Relaxed structures: P-3m1 Ni2In3(0001) on F-43m InAs(111)A

4 cells of Ni2In3(0001) on 4 of InAs(111)A, with [2-1-10] along [10-1]; the film is strained by −1.7% and −1.7% in the plane and +1.3% along its normal. The learned potential PET-MAD placed the film on the substrate, for up to three pairs of terminations. DFT then relaxed up to 6 Å on each side of the interface, with the rest of the substrate held and the rest of the film rigid, and the same atoms of each slab alone.

The interface (28 As, 64 In and 24 Ni atoms), relaxed in r2SCAN+rVV10:
116
Lattice="8.6093 0 0 -4.3047 7.4559 0 0 0 53.76" pbc="T T F"
As 4.307 2.415 7.09
As -2.089 6.244 7.089
As 2.097 6.245 7.089
In 2.574 3.971 8.266
In 6.053 3.959 8.258
In 4.309 6.977 8.257
In 0.003 7.455 8.254
As 0 0.017 10.849
As -2.137 3.715 10.853
As 2.136 3.714 10.855
As 0 7.451 10.884
In 2.167 1.229 11.738
In 6.443 1.23 11.738
In -0.002 4.984 11.738
In 4.304 4.97 11.748
As 2.152 1.243 14.373
As 6.457 1.243 14.373
As 0 4.971 14.373
As 4.305 4.971 14.373
In 0 2.485 15.252
In 4.305 2.485 15.252
In -2.152 6.213 15.252
In 2.152 6.213 15.252
As 0 2.485 17.888
As 4.305 2.485 17.888
As -2.152 6.213 17.888
As 2.152 6.213 17.888
In 0 0 18.767
In 4.305 0 18.767
In -2.152 3.728 18.767
In 2.152 3.728 18.767
As 0 0 21.403
As 4.305 0 21.403
As -2.152 3.728 21.403
As 2.152 3.728 21.403
In 2.152 1.243 22.282
In 6.457 1.243 22.282
In 0 4.971 22.282
In 4.305 4.971 22.282
As 2.152 1.243 24.918
As 6.457 1.243 24.918
As 0 4.971 24.918
As 4.305 4.971 24.918
In -0.006 2.489 25.787
In 4.31 2.49 25.783
In -2.153 6.207 25.783
In 2.151 6.214 25.821
As -0.036 2.509 28.416
As 4.328 2.528 28.409
As -2.175 6.176 28.409
As 2.127 6.23 28.481
In 0.019 0.028 29.323
In 4.231 0.046 29.29
In 2.141 3.702 29.323
In -2.154 3.732 29.422
As 2.171 1.236 31.204
In 6.439 3.744 32.215
In 2.202 3.978 32.212
In 4.118 7.297 32.212
In 0.194 7.35 32.236
Ni 2.171 1.238 33.436
Ni 6.468 1.21 33.498
Ni 0.039 4.986 33.497
Ni 4.296 4.982 33.516
In 0.025 2.477 33.997
In 4.315 2.477 34.053
In -2.135 6.217 34.052
In 2.169 6.209 34.349
Ni 0.031 0.007 34.923
Ni 4.312 0.002 34.937
Ni -2.118 3.714 34.89
Ni 2.167 3.707 34.923
In 2.16 1.244 36.04
In 6.482 1.274 36.068
In -0.01 4.942 36.068
In 4.351 4.95 36.074
In -2.125 3.718 37.62
In 2.18 3.718 37.62
In -4.277 7.446 37.62
In 0.028 7.446 37.62
Ni 2.18 1.233 38.745
Ni 6.484 1.233 38.745
Ni 0.027 4.961 38.745
Ni 4.332 4.961 38.745
In 0.028 2.475 39.503
In 4.332 2.475 39.503
In -2.125 6.203 39.503
In 2.18 6.203 39.503
Ni -2.125 3.718 40.261
Ni 2.18 3.718 40.261
Ni -4.277 7.446 40.261
Ni 0.028 7.446 40.261
In 2.18 1.233 41.386
In 6.485 1.233 41.386
In 0.028 4.961 41.386
In 4.332 4.961 41.386
In -2.124 3.717 42.951
In 2.181 3.717 42.951
In -4.276 7.445 42.951
In 0.028 7.445 42.951
Ni 2.181 1.232 43.997
Ni 6.485 1.232 43.997
Ni 0.028 4.96 43.997
Ni 4.333 4.96 43.997
In 0.028 2.473 44.864
In 4.333 2.473 44.864
In -2.124 6.201 44.864
In 2.181 6.201 44.864
Ni -2.122 3.717 45.605
Ni 2.183 3.717 45.605
Ni -4.274 7.445 45.605
Ni 0.031 7.445 45.605
In 2.185 1.232 46.699
In 6.489 1.232 46.699
In 0.032 4.96 46.699
In 4.337 4.96 46.699

The strained slab of P-3m1 Ni2In3(0001) alone (36 In and 24 Ni atoms), relaxed in r2SCAN+rVV10:
60
Lattice="8.6093 0 0 -4.3047 7.4559 0 0 0 28" pbc="T T F"
In 0.007 0.004 6.799
In 4.311 0.005 6.799
In -2.146 3.732 6.799
In 2.159 3.732 6.799
Ni 2.158 1.248 7.865
Ni 6.463 1.248 7.864
Ni 0.006 4.976 7.864
Ni 4.311 4.976 7.864
In 0.008 2.489 8.628
In 4.313 2.489 8.628
In -2.144 6.216 8.628
In 2.161 6.216 8.627
Ni -2.138 3.727 9.485
Ni 2.167 3.727 9.485
Ni -4.29 7.455 9.485
Ni 0.015 7.455 9.485
In 2.158 1.247 10.528
In 6.463 1.247 10.528
In 0.006 4.975 10.528
In 4.311 4.975 10.528
In 0.008 0.003 12.121
In 4.313 0.003 12.121
In -2.144 3.731 12.121
In 2.161 3.731 12.121
Ni 2.161 1.246 13.246
Ni 6.465 1.246 13.246
Ni 0.008 4.974 13.246
Ni 4.313 4.974 13.246
In 0.008 2.489 14.004
In 4.313 2.489 14.004
In -2.144 6.216 14.004
In 2.161 6.216 14.004
Ni 0.008 0.003 14.762
Ni 4.313 0.003 14.762
Ni -2.144 3.731 14.762
Ni 2.161 3.731 14.762
In 2.161 1.246 15.887
In 6.465 1.246 15.887
In 0.008 4.974 15.887
In 4.313 4.974 15.887
In 0.009 0.003 17.452
In 4.314 0.003 17.452
In -2.143 3.731 17.452
In 2.161 3.731 17.452
Ni 2.161 1.245 18.498
Ni 6.466 1.245 18.498
Ni 0.009 4.973 18.498
Ni 4.314 4.973 18.498
In 0.009 2.486 19.365
In 4.314 2.486 19.365
In -2.143 6.214 19.365
In 2.161 6.214 19.365
Ni 0.011 0.002 20.106
Ni 4.316 0.002 20.106
Ni -2.141 3.73 20.106
Ni 2.164 3.73 20.106
In 2.165 1.245 21.2
In 6.47 1.245 21.2
In 0.013 4.973 21.2
In 4.318 4.973 21.2

The interface (28 As, 64 In and 24 Ni atoms), relaxed in r2SCAN+rVV10:
116
Lattice="8.6093 0 0 -4.3047 7.4559 0 0 0 53.76" pbc="T T F"
In 0.003 7.455 7.15
As 0 2.475 8.18
As 4.303 2.349 8.659
As -2.032 6.274 8.659
As 2.045 6.272 8.656
In 0.004 0.141 9.355
In -2.024 3.646 9.353
In 2.021 3.648 9.357
In 0.009 7.454 9.999
As -2.154 3.729 12.055
As 2.155 3.73 12.057
As 4.305 7.451 12.055
As 4.305 0.002 12.488
In 2.152 1.243 13.014
In 6.457 1.243 13.014
In 0 4.971 13.014
In 4.305 4.971 13.014
As 2.152 1.243 15.65
As 6.457 1.243 15.65
As 0 4.971 15.65
As 4.305 4.971 15.65
In 0 2.485 16.529
In 4.305 2.485 16.529
In -2.152 6.213 16.529
In 2.152 6.213 16.529
As 0 2.485 19.165
As 4.305 2.485 19.165
As -2.152 6.213 19.165
As 2.152 6.213 19.165
In 0 0 20.044
In 4.305 0 20.044
In -2.152 3.728 20.044
In 2.152 3.728 20.044
As 0 0 22.68
As 4.305 0 22.68
As -2.152 3.728 22.68
As 2.152 3.728 22.68
In 2.152 1.243 23.558
In 6.457 1.243 23.558
In 0 4.971 23.558
In 4.305 4.971 23.558
As 2.129 1.258 26.195
As 6.513 1.309 26.192
As 0.082 5.049 26.217
As 4.368 5.008 26.193
In 4.305 2.501 26.949
In 0.036 2.587 27.113
In -2.08 6.239 27.113
In 2.26 6.296 27.079
As 4.011 2.291 29.576
As -0.369 1.933 29.65
As 1.818 6.002 29.669
As -2.843 6.169 29.657
In 1.753 3.498 30.493
In 6.306 3.649 30.455
In -0.393 7.2 30.5
In -0.216 2.217 32.337
In 4.125 2.422 32.347
In -2.55 6.239 32.328
In 2.215 6.287 32.254
Ni 1.959 3.659 33.249
Ni 6.269 3.666 33.267
Ni -0.195 7.388 33.253
Ni 4.118 7.4 33.579
In -0.18 4.904 33.97
In 1.987 1.182 34.206
In 6.238 1.179 34.199
In 4.111 4.87 34.201
Ni -0.19 2.423 34.934
Ni -2.321 6.122 34.923
Ni 1.953 6.126 34.886
Ni 4.116 2.408 34.973
In 1.922 3.676 35.988
In 6.293 3.673 35.99
In -0.195 7.342 35.988
In 4.103 7.379 36.087
In -0.196 2.41 37.589
In 4.108 2.41 37.589
In -2.349 6.138 37.589
In 1.956 6.138 37.589
Ni 1.956 3.652 38.714
Ni 6.261 3.652 38.714
Ni -0.196 7.38 38.714
Ni 4.108 7.38 38.714
In 1.956 1.167 39.472
In 6.261 1.167 39.472
In -0.196 4.895 39.472
In 4.108 4.895 39.472
Ni -0.196 2.41 40.23
Ni 4.108 2.41 40.23
Ni -2.349 6.138 40.23
Ni 1.956 6.138 40.23
In 1.956 3.652 41.355
In 6.261 3.652 41.355
In -0.196 7.38 41.355
In 4.108 7.38 41.355
In -0.195 2.409 42.92
In 4.109 2.409 42.92
In -2.348 6.137 42.92
In 1.957 6.137 42.92
Ni 1.957 3.651 43.966
Ni 6.261 3.651 43.966
Ni -0.196 7.379 43.966
Ni 4.109 7.379 43.966
In 1.957 1.165 44.833
In 6.261 1.165 44.833
In -0.196 4.893 44.833
In 4.109 4.893 44.833
Ni -0.193 2.408 45.574
Ni 4.111 2.408 45.574
Ni -2.346 6.136 45.574
Ni 1.959 6.136 45.574
In 1.961 3.652 46.668
In 6.265 3.652 46.668
In -0.192 7.38 46.668
In 4.113 7.38 46.668
